Relaxed structures: R-3m KTbS2(10-14) on P4mm BaTiO3(210)

1 cell of KTbS2(10-14) on 1 of BaTiO3(210), with [1-210] along [001]; the film is strained by +2.9% and +0.0% in the plane and −0.4% along its normal. The learned potential PET-MAD placed the film on the substrate, for up to three pairs of terminations. DFT then relaxed up to 6 Å on each side of the interface, with the rest of the substrate held and the rest of the film rigid, and the same atoms of each slab alone.

The interface (11 Ba, 7 K, 33 O, 14 S, 7 Tb and 11 Ti atoms), relaxed in r2SCAN+rVV10:
83
Lattice="4.0379 0 0 0 8.891 0 0 0 51.84" pbc="T T F"
O 1.963 1.147 6.64
Ba 4.011 5.435 6.772
O 3.969 2.899 7.428
O 1.975 7.042 7.494
Ti 2.055 2.573 7.617
Ba 0.012 0.02 8.072
O 1.955 4.552 8.227
Ti 2.047 6.312 9.204
O 3.962 6.265 9.235
O 1.974 1.81 9.279
O 1.954 8.04 10.122
Ba 0.009 3.605 10.174
Ti 2.115 0.859 11.04
O 3.939 0.886 11.002
O 1.971 5.321 11.041
O 1.974 2.667 11.911
Ba 0.013 7.113 11.911
O 1.974 0 12.8
Ti 2.087 4.446 12.8
O 3.953 4.446 12.8
Ba 0.013 1.778 13.689
O 1.974 6.224 13.689
O 1.974 3.556 14.578
Ti 2.087 8.002 14.578
O 3.953 8.002 14.578
O 1.974 0.889 15.467
Ba 0.013 5.335 15.467
Ti 2.087 2.667 16.356
O 3.953 2.667 16.356
O 1.974 7.113 16.356
Ba 0.013 0 17.245
O 1.974 4.446 17.245
O 1.974 1.778 18.134
Ti 2.087 6.224 18.134
O 3.953 6.224 18.134
Ba 0.013 3.556 19.023
O 1.974 8.002 19.023
Ti 2.087 0.889 19.913
O 3.953 0.889 19.913
O 1.974 5.335 19.913
O 1.965 2.715 20.843
Ba 0.011 7.167 20.829
O 1.965 0.062 21.609
Ti 2.095 4.501 21.633
O 3.94 4.433 21.759
Ba 4.031 1.714 22.541
O 1.958 6.175 22.565
O 3.955 7.983 23.413
Ti 2.078 7.921 23.586
O 1.984 3.555 23.704
O 1.98 0.921 24.324
Ba 4.035 5.365 24.449
O 1.978 7.114 25.123
Ti 1.998 2.461 25.151
O 4.004 2.65 25.479
K 4.008 7.888 26.79
S 1.992 4.728 27.11
S 1.99 1.194 27.679
Tb 4.011 3.057 27.723
K 1.991 5.6 30.316
S 4.009 2.981 30.412
Tb 1.991 1.042 30.468
S 4.01 8.064 30.559
S 1.991 1.004 33.205
K 4.008 3.554 33.366
Tb 4.009 8 33.366
S 1.989 6.102 33.53
S 4.01 7.954 36.138
K 1.989 1.613 36.299
Tb 1.99 6.058 36.299
S 4.008 4.161 36.463
S 1.991 6.013 39.071
Tb 4.009 4.117 39.232
K 4.008 8.563 39.232
S 1.989 2.22 39.395
S 4.009 4.083 42.007
S 4.007 0.273 42.227
Tb 1.99 2.21 42.169
K 1.99 6.586 42.164
Tb 4.008 0.12 44.862
S 1.991 2.056 44.908
K 4.013 4.659 45.213
S 1.99 7.255 45.222

The strained slab of R-3m KTbS2(10-14) alone (7 K, 14 S and 7 Tb atoms), relaxed in r2SCAN+rVV10:
28
Lattice="4.0379 0 0 0 8.891 0 0 0 32" pbc="T T F"
S 1.991 4.898 7.073
K 4.015 7.494 7.064
S 1.991 1.194 7.374
Tb 4.009 3.13 7.433
Tb 1.991 1.035 10.127
S 4.009 2.98 10.066
K 1.99 5.554 10.139
S 4.01 8.051 10.28
S 1.991 1.028 12.908
K 4.009 3.578 13.069
Tb 4.009 8.024 13.069
S 1.99 6.126 13.232
S 4.01 7.978 15.841
K 1.99 1.637 16.002
Tb 1.99 6.082 16.002
S 4.008 4.185 16.165
S 1.991 6.037 18.773
Tb 4.009 4.141 18.934
K 4.009 8.587 18.934
S 1.99 2.244 19.098
S 4.009 4.107 21.709
S 4.008 0.297 21.93
Tb 1.99 2.234 21.871
K 1.99 6.61 21.867
Tb 4.009 0.144 24.565
S 1.992 2.08 24.611
K 4.013 4.683 24.916
S 1.991 7.279 24.924

The interface (11 Ba, 7 K, 33 O, 14 S, 7 Tb and 11 Ti atoms), relaxed in r2SCAN+rVV10:
83
Lattice="4.0379 0 0 0 8.891 0 0 0 53.76" pbc="T T F"
O 3.878 2.6 7.321
Ti 2.057 2.871 7.753
O 1.995 7.292 7.764
Ba 4.03 8.812 8.402
O 1.975 4.438 8.5
O 1.952 1.781 9.154
Ti 2.083 6.333 9.209
O 3.945 6.262 9.435
Ba 0.004 3.646 10.342
O 1.95 8.058 10.312
O 3.93 0.906 11.105
Ti 2.094 0.82 11.243
O 1.968 5.273 11.256
O 1.96 2.625 12.028
Ba 0.011 7.054 12.024
O 1.974 0 12.956
Ti 2.087 4.446 12.956
O 3.953 4.446 12.956
Ba 0.013 1.778 13.845
O 1.974 6.224 13.845
O 1.974 3.556 14.734
Ti 2.087 8.002 14.734
O 3.953 8.002 14.734
O 1.974 0.889 15.623
Ba 0.013 5.335 15.623
Ti 2.087 2.667 16.512
O 3.953 2.667 16.512
O 1.974 7.113 16.512
Ba 0.013 0 17.401
O 1.974 4.446 17.401
O 1.974 1.778 18.29
Ti 2.087 6.224 18.29
O 3.953 6.224 18.29
Ba 0.013 3.556 19.18
O 1.974 8.002 19.18
Ti 2.087 0.889 20.069
O 3.953 0.889 20.069
O 1.974 5.335 20.069
O 1.972 2.69 20.965
Ba 0.013 7.129 20.979
O 1.972 0.042 21.825
Ti 2.122 4.476 21.819
O 3.933 4.453 21.861
Ba 0.015 1.727 22.671
O 1.954 6.207 22.747
O 1.959 3.581 23.63
O 3.954 7.983 23.634
Ti 2.055 7.865 23.669
O 1.937 0.819 24.684
Ba 0.011 5.318 25.009
Ti 2.094 2.665 25.181
O 3.942 2.504 25.289
O 1.975 7.176 25.363
Ba 4.005 8.819 26.174
O 1.927 3.98 26.448
S 3.971 6.04 28.456
Tb 1.948 4.121 28.6
S 3.966 2.063 28.835
K 1.958 8.399 29.066
S 1.948 4.023 31.469
Tb 3.967 2.152 31.65
K 3.969 6.513 31.682
S 1.948 0.227 31.877
S 3.967 2.092 34.441
Tb 1.948 0.197 34.602
K 1.947 4.643 34.602
S 3.966 7.191 34.766
S 1.948 0.151 37.374
K 3.966 2.701 37.535
Tb 3.966 7.147 37.535
S 1.947 5.249 37.698
S 3.967 7.101 40.306
K 1.947 0.76 40.468
Tb 1.948 5.205 40.468
S 3.966 3.308 40.631
S 1.947 5.171 43.242
Tb 3.966 3.298 43.404
K 3.966 7.675 43.4
S 1.946 1.361 43.463
Tb 1.947 1.208 46.098
S 3.968 3.144 46.144
K 1.951 5.747 46.449
S 3.967 8.343 46.457
